Relaxed point defects in Cu2ZnSiS4 (I-42m)

Each is one defect in a periodic cell, named by the atoms that it adds and removes. Nearby atoms may have rearranged, and its site needn't be the most stable one. Unless it was free, the lattice is the bulk crystal's, which may come from another functional.

One interstitial H atom (Cu12HS24Si6Zn6, charge +1), loosely relaxed in r2SCAN:
49
Lattice="2.6124 -7.8372 -5.2422 2.6124 7.8372 -5.2422 7.8372 -2.6124 5.2422" pbc="T T T"
Cu 5.214 -2.593 -7.823
H 7.183 0.404 -6.919
S 6.423 -4 -6.512
S 3.988 -1.219 -6.489
S 3.994 3.977 -6.522
S 9.203 -1.23 -6.44
S 6.347 1.323 -6.371
Zn 13.036 -2.602 -5.255
Si 5.213 5.205 -5.254
Si 5.209 -5.228 -5.235
Zn 7.791 -2.659 -5.185
Si 10.464 0.023 -5.203
Si 5.131 -0.058 -5.115
S 6.502 -6.389 -3.96
S 3.979 6.42 -3.972
S 4.014 -4.009 -3.932
S 9.237 -3.99 -3.921
S 6.441 -1.208 -3.901
S 11.661 -1.224 -3.934
S 3.977 1.238 -3.894
S 9.236 1.218 -3.913
S 6.419 4.021 -3.922
Cu 5.681 -8.203 -3.013
Cu 2.612 -5.222 -2.633
Cu 7.861 -5.195 -2.568
Cu 5.221 -2.616 -2.596
Cu 10.447 -2.599 -2.585
Cu 2.595 -0.01 -2.582
Cu 7.842 0.015 -2.577
Cu 5.22 2.626 -2.581
Cu 10.444 2.629 -2.587
Cu 7.791 5.275 -2.601
S 9.052 -6.626 -1.27
S 6.629 -3.812 -1.263
S 3.826 -1.402 -1.269
S 9.052 -1.388 -1.26
S 1.382 1.391 -1.268
S 6.621 1.411 -1.269
S 9.03 3.845 -1.282
Zn 10.425 -5.243 0.037
Si 7.848 -2.6 0.038
Zn 5.254 -0.008 -0.009
Zn 10.415 0.008 0.029
Si 7.832 2.629 0.026
Zn 5.324 -5.117 0.128
S 9.053 -3.833 1.315
S 6.62 -1.387 1.315
S 9.053 1.419 1.314
Cu 7.844 0.009 2.631

One interstitial H atom (Cu12HS24Si6Zn6, charge -1), loosely relaxed in r2SCAN:
49
Lattice="2.6124 -7.8372 -5.2422 2.6124 7.8372 -5.2422 7.8372 -2.6124 5.2422" pbc="T T T"
Zn 5.229 -0.024 -10.424
Cu 5.245 -2.685 -7.882
S 3.968 -1.347 -6.587
S 6.583 1.257 -6.566
S 6.458 -4.024 -6.502
S 9.26 -1.259 -6.496
S 4.043 3.998 -6.495
H 4.034 1.203 -6.296
Si 4.913 0.314 -5.48
Zn 2.625 -2.643 -5.254
Si 5.236 -5.233 -5.227
Zn 7.722 -2.515 -5.186
Si 10.469 -0.03 -5.217
Zn 2.688 2.508 -5.207
Si 5.262 5.199 -5.211
S 6.31 -1.077 -4.091
S 6.468 -6.464 -3.966
S 4.046 -3.992 -3.955
S 9.185 -4.019 -4.002
S 11.682 -1.227 -3.915
S 9.273 1.195 -3.923
S 6.483 3.98 -3.927
S 4.041 6.412 -3.924
S 3.969 1.239 -3.735
Cu 10.415 -2.7 -2.651
Cu 5.299 -2.534 -2.693
Cu 7.788 -0.067 -2.701
Cu 5.294 -7.875 -2.62
Cu 2.691 -5.202 -2.62
Cu 7.84 -5.232 -2.61
Cu 10.486 2.597 -2.589
Cu 7.873 5.204 -2.592
Cu 2.569 -0.054 -2.524
Cu 5.287 2.625 -2.543
S 9.05 -6.643 -1.279
S 6.619 -3.82 -1.293
S 3.859 -1.431 -1.261
S 9.044 -1.413 -1.305
S 6.665 1.356 -1.282
S 9.084 3.81 -1.255
S 1.369 1.381 -1.237
Zn 5.28 -5.247 0.01
Si 7.857 -2.623 -0.008
Zn 5.255 -0.017 -0.009
Si 7.84 2.594 0.015
S 9.065 -3.849 1.286
S 6.638 -1.418 1.296
S 9.062 1.362 1.268
Cu 7.849 -0.007 2.626

One interstitial H atom (Cu12HS24Si6Zn6, atomic moments summing to 0.8 μB), loosely relaxed in r2SCAN:
49
Lattice="2.6124 -7.8372 -5.2422 2.6124 7.8372 -5.2422 7.8372 -2.6124 5.2422" pbc="T T T"
Cu 5.253 -2.681 -7.872
Cu 5.232 2.527 -7.769
S 3.979 -1.363 -6.559
S 6.64 1.227 -6.55
S 6.444 -4.014 -6.49
S 9.245 -1.266 -6.502
S 4.018 4 -6.487
H 4.182 1.128 -6.412
Si 5.025 0.221 -5.442
Si 5.222 -5.238 -5.215
Zn 2.604 -2.673 -5.211
Zn 7.749 -2.543 -5.176
Si 10.454 -0.018 -5.235
Zn 2.618 2.585 -5.19
Si 5.257 5.21 -5.222
Zn 2.625 7.81 -5.228
S 6.326 -1.099 -4.062
S 6.48 -6.445 -3.965
S 9.216 -3.993 -3.968
S 11.674 -1.241 -3.96
S 4.008 -4.045 -3.905
S 9.263 1.194 -3.926
S 6.467 3.988 -3.938
S 4.033 6.422 -3.936
S 3.966 1.247 -3.833
Cu 5.263 -2.557 -2.695
Cu 7.793 -0.048 -2.667
Cu 5.32 -7.884 -2.638
Cu 7.848 -5.211 -2.609
Cu 10.465 -2.651 -2.576
Cu 2.593 -0.029 -2.563
Cu 5.241 2.621 -2.572
Cu 10.479 2.592 -2.602
Cu 7.858 5.208 -2.601
S 9.043 -6.635 -1.282
S 6.624 -3.798 -1.303
S 3.847 -1.419 -1.277
S 9.049 -1.387 -1.288
S 1.38 1.392 -1.261
S 6.635 1.376 -1.288
S 9.074 3.813 -1.276
Zn 5.308 -5.203 0.023
Si 7.851 -2.613 0
Zn 5.243 -0.017 -0.012
Si 7.825 2.616 0.006
S 9.061 -3.84 1.289
S 6.628 -1.408 1.292
S 9.03 1.389 1.287
Cu 7.832 -0.01 2.628
